Relaxed surfaces of CrMoC2 (P-6m2)

Miller indices refer to the conventional cell with roughly a = 2.8 Å, c = 5.4 Å. A slab's termination, or an adsorbate's site, needn't be the most stable one. Unless it was free, the lattice is the bulk crystal's, which may come from another functional.

A (10-10) slab (12 C, 6 Cr and 6 Mo atoms), relaxed in r2SCAN with the first 8 atoms held:
24
Lattice="2.8244 0 0 0 5.4027 0 0 0 27.6253" pbc="T T F"
Cr 0 0 12.182
Mo 0 2.701 12.182
C 1.412 1.261 12.997
C 1.412 4.141 12.997
Cr 1.412 0 14.628
Mo 1.412 2.701 14.628
C 0 1.261 15.443
C 0 4.141 15.443
Mo 0 2.701 7.275
Cr 0 0 7.516
C 1.412 1.309 8.084
C 1.412 4.094 8.084
Cr 1.412 0 9.748
Mo 1.412 2.701 9.729
C 0 1.268 10.557
C 0 4.135 10.557
Cr 0 0 17.057
Mo 0 2.701 17.081
C 1.412 1.277 17.855
C 1.412 4.126 17.855
Cr 1.412 0 19.446
Mo 1.412 2.701 19.595
C 0 1.232 20.072
C 0 4.171 20.072

A (10-11) slab (14 C, 7 Cr and 7 Mo atoms), relaxed in r2SCAN with the first 12 atoms held:
28
Lattice="2.8244 0 0 1.4122 5.9306 0 0 0 29.2863" pbc="T T F"
Mo 2.824 0.443 11.747
C 2.824 4.726 11.895
Cr 2.824 2.904 12.861
C 1.412 1.419 13.083
Mo 2.824 5.365 13.975
C 1.412 3.717 14.124
Cr 1.412 1.895 15.089
C 2.824 0.41 15.311
Mo 1.412 4.356 16.203
C 2.824 2.708 16.352
Cr 2.824 0.887 17.317
C 2.824 5.332 17.54
Mo 2.824 2.278 7.282
C 1.412 0.762 7.526
C 1.412 3.418 8.487
Cr 2.824 4.889 8.457
Mo 1.412 1.46 9.51
C 1.412 5.7 9.689
Cr 1.412 3.908 10.625
C 2.824 2.434 10.837
Mo 2.824 3.334 18.438
C 1.412 1.717 18.627
Cr 2.824 5.848 19.499
C 1.412 4.334 19.709
Mo 1.412 2.33 20.722
C 2.824 0.721 20.818
Cr 1.412 4.867 21.557
C 2.824 3.664 21.751

A (20-21) slab (18 C, 9 Cr and 9 Mo atoms), relaxed in r2SCAN with the first 14 atoms held:
36
Lattice="2.8244 0 0 1.4122 11.0788 0 0 0 25.2357" pbc="T T F"
C 2.824 3.319 10.789
Mo 1.412 7.364 10.868
C 2.824 5.779 11.346
Cr 1.412 9.999 11.465
C 2.824 8.589 11.982
Mo 2.824 1.555 12.061
C 2.824 11.049 12.539
Cr 2.824 4.189 12.658
C 1.412 2.779 13.174
Mo 2.824 6.824 13.254
C 1.412 5.239 13.731
Cr 2.824 9.459 13.85
Mo 1.412 1.015 14.447
C 1.412 8.049 14.367
Mo 2.824 2.195 7.178
C 1.412 3.574 7.711
C 1.412 0.79 7.877
Cr 2.824 4.765 8.327
Mo 2.824 7.727 8.477
C 1.412 6.202 8.925
Cr 2.824 10.462 9.173
C 1.412 9.03 9.451
Mo 1.412 2.08 9.596
C 2.824 0.501 10.19
Cr 1.412 4.725 10.396
C 1.412 10.546 14.916
Cr 1.412 3.679 14.985
C 2.824 2.238 15.501
Mo 1.412 6.281 15.719
C 2.824 4.686 16.099
Cr 1.412 8.954 16.181
C 2.824 7.597 16.467
Mo 2.824 0.476 16.888
C 2.824 10.087 17.066
Cr 2.824 3.126 17.215
C 1.412 2.021 17.67

A (10-12) slab (14 C, 7 Cr and 7 Mo atoms), relaxed in r2SCAN with the first 12 atoms held:
28
Lattice="2.8244 0 0 0 7.2884 0 0 0 25.8211" pbc="T T F"
C 1.412 4.393 10.916
C 0 0.881 11.036
Cr 1.412 2.363 11.278
Mo 0 6.007 11.278
C 0 2.751 12.729
C 1.412 6.528 12.849
Cr 0 0.721 13.092
Mo 1.412 4.366 13.092
C 1.412 1.109 14.543
C 0 4.886 14.663
Mo 0 2.724 14.905
Cr 1.412 6.368 14.905
C 1.412 0.521 7.356
C 0 4.243 7.468
Mo 0 2.008 7.615
Cr 1.412 5.533 7.712
C 0 6.005 9.137
C 1.412 2.493 9.224
Mo 1.412 0.364 9.438
Cr 0 3.988 9.467
C 0 6.77 16.415
C 1.412 3.271 16.45
Mo 1.412 1.098 16.722
Cr 0 4.761 16.706
C 1.412 5.142 18.214
C 0 1.752 18.275
Cr 1.412 3.143 18.36
Mo 0 6.692 18.49

A (20-23) slab (22 C, 11 Cr and 11 Mo atoms), relaxed in r2SCAN with the first 16 atoms held:
44
Lattice="2.8244 0 0 1.4122 13.0615 0 0 0 25.3379" pbc="T T F"
C 2.824 1.594 10.932
Cr 1.412 3.095 10.966
C 2.824 10.898 11.337
Mo 1.412 12.548 11.472
C 1.412 7.437 11.943
Cr 2.824 8.939 11.977
C 2.824 3.681 12.349
Mo 1.412 5.33 12.483
C 1.412 0.22 12.955
Cr 2.824 1.721 12.989
C 1.412 9.524 13.36
Mo 2.824 11.174 13.495
C 2.824 6.063 13.967
Cr 1.412 7.565 14.001
C 1.412 2.307 14.372
Mo 2.824 3.956 14.507
C 1.412 0.525 7.37
Mo 2.824 2.035 7.387
C 1.412 10.266 7.949
Cr 2.824 11.571 8.012
C 2.824 6.514 8.362
Mo 1.412 8.069 8.41
C 1.412 2.988 8.775
Cr 2.824 4.459 8.974
Mo 1.412 0.856 9.445
C 1.412 12.238 9.373
C 2.824 8.774 9.918
Cr 1.412 10.288 9.965
C 1.412 5.022 10.329
Mo 2.824 6.712 10.44
C 1.412 11.926 14.949
Cr 1.412 0.384 14.999
C 2.824 8.187 15.429
Mo 1.412 9.822 15.51
C 1.412 4.729 15.927
Cr 2.824 6.252 15.972
C 2.824 0.93 16.423
Mo 1.412 2.567 16.588
Cr 1.412 12.064 16.863
C 2.824 10.685 16.953
C 1.412 6.866 17.427
Mo 2.824 8.417 17.499
C 2.824 3.72 17.821
Cr 1.412 4.949 17.832

A (21-30) slab (24 C, 12 Cr and 12 Mo atoms), relaxed in r2SCAN with the first 18 atoms held:
48
Lattice="5.4027 0 0 0 7.4726 0 0 0 25.674" pbc="T T F"
C 1.261 1.601 10.988
C 4.141 1.601 10.988
Cr 0 5.871 11.604
Mo 2.701 5.871 11.604
C 1.261 4.27 11.912
C 4.141 4.27 11.912
Cr 0 1.068 12.529
Mo 2.701 1.068 12.529
C 1.261 6.939 12.837
C 4.141 6.939 12.837
Cr 0 3.736 13.453
Mo 2.701 3.736 13.453
C 1.261 2.135 13.761
C 4.141 2.135 13.761
Cr 0 6.405 14.378
Mo 2.701 6.405 14.378
C 1.261 4.804 14.686
C 4.141 4.804 14.686
C 4.183 4.249 7.764
Mo 2.712 2.625 7.941
Cr 0.017 2.673 8.12
C 1.257 1.239 8.331
C 4.151 1.269 8.327
Mo 2.707 5.338 8.865
Cr 0.013 5.273 8.981
C 1.322 3.784 9.165
C 4.106 3.772 9.234
Mo 2.705 0.541 9.693
Cr 0.004 0.564 9.754
C 1.271 6.443 10.036
C 4.13 6.398 10.044
Cr 0.011 3.211 10.693
Mo 2.693 3.206 10.684
Mo 2.692 1.609 15.305
Cr 5.39 1.602 15.275
C 1.281 0.002 15.557
C 4.111 0.013 15.621
Cr 0.003 4.302 16.207
Mo 2.714 4.292 16.275
C 1.251 2.681 16.544
C 4.058 2.654 16.597
Cr 0.046 6.917 17.03
C 1.258 5.449 17.192
Mo 2.678 6.944 17.174
C 4.147 5.489 17.26
Cr 5.399 1.949 17.833
Mo 2.534 2.068 18.054
C 1.187 0.571 18.216

A (11-20) slab (16 C, 8 Cr and 8 Mo atoms), relaxed in r2SCAN:
32
Lattice="4.892 0 0 0 5.4027 0 0 0 24.4653" pbc="T T F"
Mo 0.086 2.701 7.322
Cr 0.104 0 7.498
C 1.493 1.27 7.474
C 1.493 4.133 7.474
C 4.066 1.285 8.701
Mo 2.458 2.701 8.672
C 4.066 4.117 8.701
Cr 2.431 0 8.75
Cr 0.014 0 10.129
C 1.64 1.27 10.128
Mo 0.008 2.701 10.11
C 1.64 4.133 10.128
Cr 2.464 0 11.525
C 4.094 1.266 11.531
Mo 2.464 2.701 11.521
C 4.094 4.137 11.531
Cr 0.018 0 12.941
C 1.648 1.266 12.934
Mo 0.018 2.701 12.945
C 1.648 4.137 12.934
Cr 2.46 0 14.336
C 4.086 1.27 14.337
C 4.086 4.133 14.337
Mo 2.454 2.701 14.356
Cr 4.877 0 15.715
C 1.62 1.285 15.764
Mo 0.012 2.701 15.793
C 1.62 4.117 15.764
Cr 2.55 0 16.968
C 3.939 1.27 16.991
C 3.939 4.133 16.991
Mo 2.532 2.701 17.143

A (11-23) slab (40 C, 20 Cr and 20 Mo atoms), relaxed in r2SCAN with the first 30 atoms held:
80
Lattice="7.2884 0 0 -3.2835 9.2165 0 0 0 25.6927" pbc="T T F"
C 3.845 2.235 10.846
C 2.204 6.844 10.846
Cr 2.363 0.842 11.179
Cr 0.721 5.45 11.179
C 0.334 0.984 11.512
C -1.308 5.593 11.512
Mo 4.366 4.152 11.735
Mo 2.724 8.76 11.735
C 2.204 4.247 11.958
C 0.562 8.855 11.958
Cr 0.721 2.854 12.291
Cr -0.92 7.462 12.291
C 5.98 2.996 12.624
C 4.339 7.604 12.624
Mo 4.366 1.555 12.846
Mo 2.724 6.164 12.846
C 2.204 1.651 13.069
C 0.562 6.259 13.069
Cr 0.721 0.257 13.402
Cr -0.92 4.865 13.402
C 5.98 0.4 13.735
C 4.339 5.008 13.735
Mo 2.724 3.567 13.958
Mo 1.082 8.175 13.958
C 0.562 3.662 14.18
C -1.08 8.271 14.18
Cr 6.368 2.269 14.513
Cr 4.726 6.877 14.513
C 4.339 2.411 14.846
C 2.697 7.019 14.846
Mo 2.035 0.638 7.368
C -0.019 0.799 7.498
Cr 2.441 8.777 7.952
Cr 3.818 4.13 8.06
C 0.459 8.871 8.143
C 1.948 4.053 8.19
C 4.391 6.066 8.178
Mo 0.311 2.703 8.377
C 3.785 7.336 8.448
Mo -1.161 7.455 8.421
C 5.333 2.958 8.63
Cr 3.991 1.442 9.027
Cr 2.283 5.952 9.021
C 1.964 1.561 9.224
C 0.328 6.184 9.278
Mo 0.398 0.134 9.5
Mo -1.314 4.784 9.484
C 5.512 0.248 9.749
C 3.767 4.813 9.848
Cr 2.31 3.416 10.08
Cr 0.747 8.065 10.062
C 0.292 3.577 10.366
C -1.288 8.18 10.353
Mo 6.009 2.171 10.61
Mo 4.361 6.761 10.626
Mo 1.06 5.59 15.046
Mo 2.721 0.992 15.106
C 0.592 1.074 15.341
C -1.085 5.669 15.329
Cr 4.733 4.28 15.595
Cr 3.097 8.903 15.642
C 2.726 4.439 15.84
C 1.068 9.05 15.948
Mo 1.071 3.034 16.203
Mo -0.581 7.586 16.207
C -1.086 3.082 16.414
C -2.707 7.707 16.469
Cr 4.81 1.706 16.691
Cr 3.126 6.283 16.662
C 2.749 2.041 17.096
C 1.112 6.398 17.174
Mo 1.067 0.407 17.332
Mo -0.703 5.025 17.264
C 4.501 5.099 17.503
C 6.174 0.351 17.555
C 1.468 5.049 17.559
Cr 3.023 3.903 17.65
Cr 1.449 8.345 17.702
C -0.724 8.417 18.152
Mo -2.15 6.95 18.322

A (10-10) slab (36 C, 18 Cr and 18 Mo atoms), relaxed in r2SCAN with the first 30 atoms held:
72
Lattice="6.0964 0 0 2.1709 7.509 0 0 0 29.2559" pbc="T T F"
C 4.324 0.667 12.182
C 6.56 1.836 12.182
C 3.016 3.17 12.182
C 5.251 4.339 12.182
C 1.707 5.673 12.182
C 3.943 6.842 12.182
Mo 3.048 0 13.813
Cr 5.442 1.251 13.813
Mo 1.74 2.503 13.813
Cr 4.134 3.754 13.813
Mo 6.528 5.006 13.813
Cr 2.825 6.257 13.813
C 1.118 0.584 14.628
C 3.67 1.919 14.628
C 5.906 3.087 14.628
C 2.362 4.422 14.628
C 4.597 5.59 14.628
C 7.15 6.925 14.628
Cr 0 0 16.259
Mo 2.394 1.251 16.259
Cr 4.788 2.503 16.259
Mo 1.085 3.754 16.259
Cr 3.479 5.006 16.259
Mo 5.873 6.257 16.259
C 4.324 0.667 17.074
C 6.56 1.836 17.074
C 3.016 3.17 17.074
C 5.251 4.339 17.074
C 1.707 5.673 17.074
C 3.943 6.842 17.074
C 3.706 1.931 8.264
C 4.561 5.578 8.264
Mo 3.048 0 8.882
Mo 1.73 2.507 8.948
Mo 6.537 5.002 8.948
Cr 4.134 3.754 9.018
Cr 5.439 1.295 9.083
Cr 2.828 6.214 9.083
C 1.167 0.581 9.665
C 5.904 3.126 9.72
C 2.364 4.383 9.72
C 7.1 6.928 9.665
C 3.639 1.922 9.807
C 4.629 5.587 9.807
Cr 0 0 11.343
Mo 2.378 1.245 11.354
Cr 4.792 2.509 11.373
Mo 1.085 3.754 11.359
Cr 3.475 5 11.373
Mo 5.889 6.264 11.354
Mo 3.048 0 18.704
Cr 5.446 1.259 18.685
Mo 1.746 2.499 18.705
Cr 4.134 3.754 18.689
Mo 6.521 5.01 18.705
Cr 2.822 6.25 18.685
C 1.15 0.562 19.5
C 3.663 1.895 19.53
C 5.929 3.108 19.501
C 2.338 4.401 19.501
C 4.605 5.614 19.53
C 7.117 6.947 19.5
Cr 0 0 20.986
Cr 4.805 2.56 21.064
Cr 3.462 4.949 21.064
Mo 2.364 1.278 21.168
Mo 1.085 3.754 21.211
Mo 5.903 6.231 21.168
C 6.472 1.74 21.7
C 3.024 3.097 21.724
C 5.243 4.412 21.724
C 1.795 5.769 21.7
